Relaxed structures from a DFT study of Si on As's site next to Si on Ga's site in GaAs (F-43m)

They can include metastable forms, forms that only their symmetry keeps from distorting, and reference structures, such as a clean host or a free molecule. Many lattices were held, and may come from another functional. Learned potentials proposed many of the starting structures, and made any amorphous part.

A supercell with the defect (31 As, 31 Ga and 2 Si atoms), relaxed in r2SCAN:
64
Lattice="0 0 -11.3358 11.3362 0 0 0 -11.3362 0" pbc="T T T"
Ga 5.651 -11.328 -11.333
Ga 2.841 -8.52 -11.329
Ga 0.032 -5.659 -11.329
As 1.4 -9.935 -9.935
As 7.084 -9.918 -9.919
As 4.252 -7.085 -9.918
As 9.921 -7.075 -9.928
As 1.437 -4.246 -9.912
As 7.096 -4.247 -9.931
As 4.232 -1.429 -9.938
As 9.918 -1.4 -9.911
Ga 2.837 -11.328 -8.519
Ga 8.497 -11.334 -8.497
Ga 0.008 -8.504 -8.505
Ga 5.666 -8.502 -8.504
Ga 2.831 -5.668 -8.498
Ga 8.498 -5.667 -8.508
Ga 5.658 -2.827 -8.512
Ga 11.332 -2.836 -8.516
As 4.251 -9.918 -7.085
As 9.923 -9.93 -7.073
As 1.417 -7.075 -7.073
As 7.085 -7.086 -7.085
As 9.919 -4.252 -7.091
As 4.239 -4.248 -7.074
As 1.415 -1.414 -7.099
As 7.09 -1.42 -7.079
Ga 0.033 -11.333 -5.655
Ga 5.672 -11.334 -5.672
Ga 2.831 -8.498 -5.67
Ga 8.501 -8.506 -5.669
Ga 5.663 -5.667 -5.671
Ga 11.312 -5.668 -5.663
Ga 8.501 -2.853 -5.669
Ga 2.832 -2.799 -5.661
As 7.08 -4.252 -4.251
As 4.259 -1.4 -4.252
As 1.442 -9.918 -4.243
As 7.097 -9.93 -4.248
As 4.242 -7.074 -4.249
As 9.925 -7.102 -4.245
As 1.379 -4.221 -4.217
As 9.955 -1.463 -4.215
Ga 8.507 -5.668 -2.858
Ga 8.516 -11.332 -2.802
Ga 0.007 -8.519 -2.827
Ga 5.665 -8.504 -2.826
Ga 2.84 -5.658 -2.801
Si 0.027 -2.814 -2.807
Ga 5.654 -2.835 -2.838
Ga 2.783 -0.062 -2.81
As 9.953 -4.221 -1.455
Si 1.377 -1.448 -1.457
As 4.235 -9.935 -1.433
As 9.927 -9.917 -1.391
As 1.424 -7.096 -1.41
As 7.096 -7.075 -1.417
As 4.258 -4.246 -1.397
As 7.072 -1.413 -1.419
Ga 2.775 -2.803 -0.059
Ga 0.024 -0.062 -0.051
Ga 8.5 -8.498 -0.003
Ga 5.671 -5.668 -0.003
Ga 8.509 -2.799 -0.002

A supercell with the defect (31 As, 31 Ga and 2 Si atoms), relaxed in HSE06:
64
Lattice="0 0 -11.3358 11.3362 0 0 0 -11.3362 0" pbc="T T T"
Ga 5.652 -11.33 -11.333
Ga 2.84 -8.52 -11.33
Ga 0.033 -5.658 -11.332
As 1.4 -9.934 -9.934
As 7.084 -9.918 -9.919
As 4.252 -7.086 -9.918
As 9.921 -7.073 -9.929
As 1.436 -4.247 -9.913
As 7.097 -4.248 -9.931
As 4.233 -1.429 -9.937
As 9.918 -1.4 -9.911
Ga 2.837 -11.329 -8.518
Ga 0.006 -8.504 -8.504
Ga 5.666 -8.503 -8.504
Ga 2.832 -5.669 -8.499
Ga 8.5 -5.667 -8.506
Ga 5.66 -2.83 -8.511
Ga 11.333 -2.837 -8.515
Ga 8.498 0.001 -8.498
As 4.251 -9.918 -7.085
As 9.922 -9.931 -7.073
As 1.416 -7.075 -7.074
As 7.085 -7.086 -7.085
As 9.919 -4.251 -7.089
As 4.239 -4.248 -7.073
As 1.415 -1.415 -7.099
As 7.09 -1.419 -7.08
Ga 0.033 -11.335 -5.655
Ga 2.832 -8.498 -5.67
Ga 8.501 -8.506 -5.669
Ga 5.664 -5.667 -5.67
Ga 11.313 -5.667 -5.663
Ga 8.502 -2.851 -5.668
Ga 2.832 -2.799 -5.66
Ga 5.672 0.001 -5.671
As 7.081 -4.251 -4.252
As 4.258 -1.4 -4.251
As 1.441 -9.916 -4.245
As 7.098 -9.931 -4.248
As 4.241 -7.073 -4.249
As 9.924 -7.1 -4.247
As 1.376 -4.217 -4.214
As 9.958 -1.465 -4.212
Ga 8.508 -5.667 -2.858
Ga 8.516 -11.334 -2.8
Ga 0.004 -8.519 -2.829
Ga 5.666 -8.504 -2.828
Ga 2.838 -5.658 -2.8
Si 0.026 -2.815 -2.808
Ga 5.655 -2.837 -2.837
Ga 2.783 -0.059 -2.81
As 9.956 -4.217 -1.458
Si 1.373 -1.449 -1.459
As 4.235 -9.935 -1.434
As 9.925 -9.915 -1.393
As 1.422 -7.097 -1.412
As 7.096 -7.074 -1.418
As 4.257 -4.246 -1.397
As 7.072 -1.414 -1.419
Ga 2.776 -2.804 -0.056
Ga 8.499 -8.497 -0.002
Ga 5.671 -5.669 -0.002
Ga 8.51 -2.799 -0.002
Ga 0.022 -0.059 -0.05

A supercell with the defect (31 As, 31 Ga and 2 Si atoms), relaxed in PBEsol:
64
Lattice="0 0 -11.3358 11.3362 0 0 0 -11.3362 0" pbc="T T T"
Ga 5.652 -11.329 -11.333
Ga 2.841 -8.52 -11.329
Ga 0.033 -5.659 -11.33
As 1.4 -9.935 -9.935
As 7.084 -9.918 -9.92
As 4.252 -7.086 -9.918
As 9.92 -7.074 -9.929
As 1.438 -4.245 -9.914
As 7.096 -4.248 -9.931
As 4.232 -1.429 -9.938
As 9.919 -1.399 -9.912
Ga 2.837 -11.329 -8.518
Ga 8.498 -11.334 -8.498
Ga 0.006 -8.504 -8.504
Ga 5.666 -8.503 -8.504
Ga 2.831 -5.669 -8.499
Ga 8.5 -5.667 -8.505
Ga 5.657 -2.831 -8.513
Ga 11.332 -2.838 -8.516
As 4.25 -9.918 -7.085
As 9.922 -9.931 -7.073
As 1.416 -7.075 -7.074
As 7.085 -7.086 -7.085
As 9.918 -4.25 -7.089
As 4.239 -4.248 -7.074
As 1.414 -1.415 -7.1
As 7.086 -1.418 -7.084
Ga 0.034 -11.334 -5.654
Ga 5.672 -11.334 -5.672
Ga 2.831 -8.498 -5.671
Ga 8.501 -8.506 -5.669
Ga 5.664 -5.667 -5.67
Ga 11.312 -5.668 -5.663
Ga 2.832 -2.799 -5.661
Ga 8.499 -2.848 -5.67
As 7.081 -4.25 -4.252
As 4.258 -1.399 -4.251
As 1.444 -9.918 -4.243
As 7.097 -9.931 -4.247
As 4.241 -7.074 -4.25
As 9.925 -7.103 -4.245
As 1.382 -4.223 -4.22
As 9.953 -1.46 -4.217
Ga 8.507 -5.668 -2.859
Ga 8.517 -11.334 -2.8
Ga 0.006 -8.521 -2.828
Ga 5.666 -8.504 -2.828
Ga 2.84 -5.659 -2.8
Si 0.029 -2.813 -2.805
Ga 5.654 -2.838 -2.838
Ga 2.785 -0.061 -2.809
As 9.95 -4.223 -1.452
Si 1.379 -1.442 -1.455
As 4.235 -9.935 -1.435
As 9.927 -9.918 -1.389
As 1.423 -7.098 -1.411
As 7.096 -7.075 -1.418
As 4.256 -4.245 -1.395
As 7.07 -1.414 -1.42
Ga 2.776 -2.801 -0.058
Ga 8.499 -8.497 -0.003
Ga 5.671 -5.669 -0.003
Ga 8.509 -2.798 -0.002
Ga 0.025 -0.061 -0.048

A supercell with the defect (31 As, 31 Ga and 2 Si atoms), relaxed in RPBE:
64
Lattice="0 0 -11.3358 11.3362 0 0 0 -11.3362 0" pbc="T T T"
Ga 5.65 -11.327 -11.334
Ga 2.84 -8.521 -11.329
Ga 0.034 -5.657 -11.331
As 1.396 -9.937 -9.938
As 7.084 -9.918 -9.92
As 4.252 -7.086 -9.918
As 9.92 -7.072 -9.929
As 1.441 -4.243 -9.914
As 7.097 -4.247 -9.932
As 4.229 -1.429 -9.941
As 9.92 -1.397 -9.911
Ga 2.836 -11.327 -8.519
Ga 8.498 -11.332 -8.497
Ga 0.004 -8.505 -8.505
Ga 5.666 -8.503 -8.504
Ga 2.832 -5.669 -8.498
Ga 8.499 -5.666 -8.505
Ga 5.656 -2.83 -8.514
Ga 11.331 -2.838 -8.517
As 4.25 -9.918 -7.086
As 9.923 -9.932 -7.07
As 1.415 -7.075 -7.074
As 7.085 -7.086 -7.085
As 9.919 -4.25 -7.088
As 4.238 -4.247 -7.073
As 1.414 -1.415 -7.101
As 7.087 -1.419 -7.083
Ga 5.673 -11.332 -5.672
Ga 2.832 -8.496 -5.671
Ga 8.501 -8.505 -5.669
Ga 5.665 -5.666 -5.671
Ga 11.312 -5.666 -5.66
Ga 2.831 -2.797 -5.659
Ga 8.502 -2.846 -5.668
Ga 0.035 0.001 -5.651
As 7.082 -4.25 -4.251
As 1.447 -9.919 -4.242
As 7.1 -9.932 -4.246
As 4.241 -7.072 -4.25
As 9.927 -7.104 -4.243
As 1.379 -4.218 -4.215
As 9.961 -1.466 -4.209
As 4.259 -1.397 -4.25
Ga 8.51 -5.666 -2.858
Ga 0.007 -8.523 -2.827
Ga 5.665 -8.505 -2.83
Ga 2.839 -5.657 -2.8
Si 0.029 -2.817 -2.805
Ga 5.653 -2.838 -2.839
Ga 2.778 -0.069 -2.805
Ga 8.519 0.001 -2.799
As 9.956 -4.218 -1.455
Si 1.369 -1.454 -1.464
As 4.231 -9.937 -1.438
As 9.928 -9.918 -1.387
As 1.423 -7.098 -1.411
As 7.096 -7.075 -1.419
As 4.256 -4.243 -1.394
As 7.069 -1.415 -1.42
Ga 2.77 -2.796 -0.064
Ga 0.029 -0.069 -0.056
Ga 8.499 -8.496 -0.002
Ga 5.672 -5.669 -0.002
Ga 8.511 -2.797 -0.003
